La4Te3SeCl4 (Fmm2)

This crystal was modelled from ScSeCl (Pmmn; itself a constructed crystal) by replacing Sc by La, then replacing 75% of the Se by Te in an ordered pattern.

Method
We optimised the atoms and lattice with plane-wave r2SCAN+D3(BJ) in our DFT code, keeping the symmetry. For comparison we relaxed it with the hybrid HSE06+D3(BJ) (our DFT code) and rVV10 (our DFT code).

Computing times, on virtual CPUs of a shared AMD EPYC server
Method | k-points | One run
r2SCAN+D3(BJ) (our DFT code) | 4×4×4 | 2.5 min on 1 CPU
rVV10 (our DFT code) | 4×4×4 | 94 s on 1 CPU
r2SCAN (VASP) | 4×4×4 | not given
HSE06+D3(BJ) (our DFT code) | 2×2×2 | 89 s on 1 CPU
One run is the wall time to compute the 12-atom cell from scratch, at fixed geometry with those k-points, plus any analysis of its bands, orbitals and charges, which differs between methods. Semilocal runs correct the energies, forces and stresses of HSE06+D3(BJ) (our DFT code) for a coarse k-mesh, and a single run's time leaves them out.

The cell's proportions changed by 23% as it relaxed. A machine-learned potential finds that this structure, once disturbed, distorts and gains at least 58 meV per atom. Spin-orbit coupling is left out of the properties listed below, though the crystal holds Te. HSE06+D3(BJ) (our DFT code): In tests on layered crystals, this functional made a layer's own lattice about 1% too small, and put the layers about 3% too close. The HSE06+D3(BJ) k-mesh is coarse, which can put its gap about 0.05 eV off.

Structure
data_La4Te3SeCl4
_symmetry_space_group_name_H-M 'Fmm2'
_symmetry_Int_Tables_number 42
_cell_length_a 8.927
_cell_length_b 12.306
_cell_length_c 15.701
_cell_angle_alpha 90
_cell_angle_beta 90
_cell_angle_gamma 90
loop_
_atom_site_label
_atom_site_fract_x
_atom_site_fract_y
_atom_site_fract_z
Cl1 0.25 0.25 0.4509
Cl2 0 0 0.0507
Cl3 0 0 0.5484
La1 0.2489 0 0.161
La2 0 0.2376 0.3419
Te1 0.25 0.25 0.1946
Te2 0 0 0.81
Se1 0 0 0.294

Properties
Property | r2SCAN+D3(BJ) | HSE06+D3(BJ) | rVV10
Band gap (eV) | 2.36 | 2.68 | 1.94
Formation energy (eV/atom) | −2.269 | −2.182 | −2.021
Volume per atom (Å³) | 35.93 | 33.95 | 36.12
Harmonic-mean electron mass (m_e) | 1.422 | n/a | n/a

In r2SCAN+D3(BJ) the gap is indirect; the valence edge is mainly Te p; the conduction edge is mainly La d and La f.

Stability
At 0 K, r2SCAN+D3(BJ) finds no imaginary vibration at the zone centre, though rVV10 finds it unstable against strain.